Relaxed structures: Pnna BiTaO4(010) on F-43m BeSe(110)

2 cells of BiTaO4(010) on 3 of BeSe(110), with [001] along [001]; the film is strained by +3.9% and −2.9% in the plane and −0.6% along its normal. The learned potential PET-MAD placed the film on the substrate, for up to three pairs of terminations. DFT then relaxed up to 6 Å on each side of the interface, with the rest of the substrate held and the rest of the film rigid, and the same atoms of each slab alone.

The interface (30 Be, 16 Bi, 64 O, 30 Se and 16 Ta atoms), relaxed in r2SCAN+rVV10:
156
Lattice="0 5.1555 0 -10.9365 0 0 0 0 56" pbc="T T F"
Se -10.934 1.208 7.371
Se -7.289 1.208 7.371
Se -3.643 1.208 7.371
Be -9.112 2.209 7.919
Be -5.466 2.209 7.919
Be -1.821 2.209 7.919
Be -10.934 0.011 9.249
Be -7.288 0.011 9.249
Be -3.643 0.011 9.249
Se -9.112 3.871 9.311
Se -5.467 3.871 9.311
Se -1.821 3.871 9.311
Se -7.29 1.28 11.118
Se -3.645 1.28 11.118
Se 0.001 1.28 11.118
Be -9.112 2.573 11.14
Be -5.467 2.573 11.14
Be -1.821 2.573 11.14
Be -7.291 0 12.939
Be -3.646 0 12.939
Be 0 0 12.939
Se -9.114 3.867 12.939
Se -5.468 3.867 12.939
Se -1.823 3.867 12.939
Se -7.291 1.289 14.762
Se -3.646 1.289 14.762
Se 0 1.289 14.762
Be -9.114 2.578 14.762
Be -5.468 2.578 14.762
Be -1.823 2.578 14.762
Be -7.291 0 16.585
Be -3.646 0 16.585
Be 0 0 16.585
Se -9.114 3.867 16.585
Se -5.468 3.867 16.585
Se -1.823 3.867 16.585
Se -7.291 1.289 18.408
Se -3.646 1.289 18.408
Se 0 1.289 18.408
Be -9.114 2.578 18.408
Be -5.468 2.578 18.408
Be -1.823 2.578 18.408
Se -9.114 3.861 20.225
Se -5.468 3.854 20.241
Se -1.827 3.858 20.235
Be -7.288 5.151 20.211
Be -3.649 5.153 20.216
Be -0.003 5.153 20.216
Se -7.29 1.295 22.047
Se -0.004 1.308 22.047
Se -3.65 1.289 22.06
Be -9.117 2.597 22.086
Be -5.469 2.59 22.125
Be -1.827 2.596 22.104
Be -7.269 4.784 23.428
Be -3.674 4.786 23.462
Be -0.004 4.854 23.492
Se -9.12 3.815 23.94
Se -5.477 3.764 24.018
Se -1.818 3.813 23.972
Bi -8.173 1.438 26.496
Bi -2.732 1.427 26.482
O -6.242 0.599 26.915
O -0.779 0.625 26.876
O -8.822 4.687 27.042
O -3.363 4.657 27.016
O -9.755 2.231 28.043
O -4.289 2.224 28.057
O -7.241 2.576 28.131
O -1.781 2.569 28.112
Ta -0.307 1.177 28.641
Ta -5.772 1.172 28.661
Ta -8.58 3.898 28.763
Ta -3.114 3.892 28.751
O -7.368 0.026 29.392
O -1.901 0.028 29.359
O -10.194 4.871 29.374
O -4.718 4.866 29.38
O -6.033 2.059 30.446
O -0.563 2.063 30.427
O -8.773 2.981 30.545
O -3.299 2.981 30.541
Bi -10.642 3.628 31.644
Bi -5.174 3.628 31.644
Bi -7.931 1.351 31.652
Bi -2.463 1.351 31.652
O -9.799 2.025 32.783
O -4.33 2.025 32.783
O -7.038 2.923 32.806
O -1.57 2.923 32.806
O -5.838 5.041 33.932
O -0.37 5.041 33.932
O -8.568 5.085 33.898
O -3.1 5.085 33.898
Ta -10.095 1.217 34.576
Ta -4.627 1.217 34.576
Ta -7.36 3.795 34.56
Ta -1.892 3.795 34.56
O -8.575 2.466 35.206
O -5.836 2.505 35.238
O -3.107 2.466 35.206
O -0.367 2.505 35.238
O -9.774 0.346 36.331
O -4.306 0.346 36.331
O -7.065 4.603 36.353
O -1.596 4.603 36.353
Bi -7.911 1.053 37.49
Bi -2.443 1.053 37.49
Bi -10.665 3.928 37.484
Bi -5.197 3.928 37.484
O -6.038 0.383 38.62
O -0.569 0.383 38.62
O -8.801 4.632 38.642
O -3.332 4.632 38.642
O -7.273 2.474 39.739
O -1.805 2.474 39.739
O -10.005 2.518 39.773
O -4.537 2.518 39.773
Ta -5.749 1.182 40.417
Ta -0.281 1.182 40.417
Ta -8.483 3.762 40.397
Ta -3.015 3.762 40.397
O -7.273 5.098 41.039
O -1.805 5.098 41.039
O -10.008 5.052 41.077
O -4.54 5.052 41.077
O -6.063 2.053 42.174
O -0.595 2.053 42.174
O -8.773 2.96 42.194
O -3.305 2.96 42.194
Bi -7.931 1.351 43.332
Bi -2.463 1.351 43.332
Bi -10.642 3.628 43.325
Bi -5.174 3.628 43.325
O -9.859 1.948 44.375
O -4.391 1.948 44.375
O -7.081 2.959 44.472
O -1.613 2.959 44.472
O -8.956 4.873 45.522
O -3.488 4.873 45.522
O -6.247 0.129 45.567
O -0.779 0.129 45.567
Ta -10.222 1.114 46.179
Ta -4.754 1.114 46.179
Ta -7.581 3.75 46.226
Ta -2.112 3.75 46.226
O -8.624 2.296 46.717
O -3.156 2.296 46.717
O -5.747 2.749 46.778
O -0.279 2.749 46.778
O -10.174 0.344 47.947
O -4.706 0.344 47.947
O -7.312 4.328 48.071
O -1.844 4.328 48.071
Bi -10.898 3.716 48.633
Bi -5.43 3.716 48.633

The strained slab of Pnna BiTaO4(010) alone (16 Bi, 64 O and 16 Ta atoms), relaxed in r2SCAN+rVV10:
96
Lattice="0 5.1555 0 -10.9365 0 0 0 0 35.84" pbc="T T F"
Bi -7.736 1.269 6.809
Bi -2.268 1.269 6.809
O -5.83 0.652 7.322
O -0.362 0.652 7.322
O -8.424 4.604 7.441
O -2.956 4.604 7.441
O -7.364 2.228 8.649
O -1.896 2.228 8.649
O -9.93 2.643 8.65
O -4.461 2.643 8.651
Ta -5.547 1.229 9.165
Ta -0.079 1.229 9.165
Ta -8.373 3.874 9.233
Ta -2.905 3.874 9.233
O -6.864 4.839 9.818
O -1.396 4.839 9.818
O -9.634 0.095 9.874
O -4.165 0.095 9.874
O -6.029 2.019 10.927
O -0.56 2.019 10.927
O -8.728 3.029 11.027
O -3.26 3.029 11.027
Bi -7.938 1.351 12.084
Bi -2.469 1.351 12.084
Bi -10.649 3.628 12.076
Bi -5.181 3.628 12.076
O -9.805 2.024 13.216
O -4.337 2.024 13.216
O -7.045 2.922 13.238
O -1.576 2.922 13.238
O -8.575 5.085 14.331
O -3.106 5.085 14.331
O -5.845 5.041 14.364
O -0.376 5.041 14.364
Ta -10.101 1.217 15.008
Ta -4.633 1.217 15.008
Ta -7.367 3.795 14.992
Ta -1.898 3.795 14.992
O -8.581 2.465 15.638
O -3.113 2.465 15.638
O -5.842 2.504 15.67
O -0.374 2.504 15.67
O -9.78 0.346 16.763
O -4.312 0.346 16.763
O -7.071 4.602 16.785
O -1.603 4.602 16.785
Bi -7.918 1.052 17.922
Bi -2.45 1.052 17.922
Bi -10.672 3.927 17.916
Bi -5.204 3.927 17.916
O -6.044 0.382 19.052
O -0.576 0.382 19.052
O -8.807 4.632 19.074
O -3.339 4.632 19.074
O -10.012 2.518 20.206
O -7.28 2.473 20.172
O -4.544 2.518 20.206
O -1.812 2.473 20.172
Ta -5.755 1.182 20.849
Ta -0.287 1.182 20.849
Ta -8.49 3.761 20.829
Ta -3.021 3.761 20.829
O -10.015 5.051 21.509
O -7.28 5.097 21.471
O -4.547 5.051 21.509
O -1.812 5.097 21.471
O -6.07 2.052 22.606
O -0.602 2.052 22.606
O -8.78 2.96 22.626
O -3.312 2.96 22.626
Bi -7.938 1.351 23.765
Bi -2.469 1.351 23.765
Bi -10.649 3.628 23.757
Bi -5.181 3.628 23.757
O -9.866 1.948 24.807
O -4.397 1.948 24.807
O -7.088 2.959 24.905
O -1.62 2.959 24.905
O -6.254 0.128 25.999
O -0.785 0.128 25.999
O -8.963 4.872 25.954
O -3.494 4.872 25.954
Ta -10.229 1.113 26.611
Ta -4.761 1.113 26.611
Ta -7.587 3.749 26.659
Ta -2.119 3.749 26.659
O -8.631 2.296 27.149
O -3.163 2.296 27.149
O -5.753 2.749 27.21
O -0.285 2.749 27.21
O -10.181 0.344 28.379
O -4.712 0.344 28.379
O -7.319 4.328 28.503
O -1.851 4.328 28.503
Bi -10.905 3.715 29.066
Bi -5.437 3.715 29.066
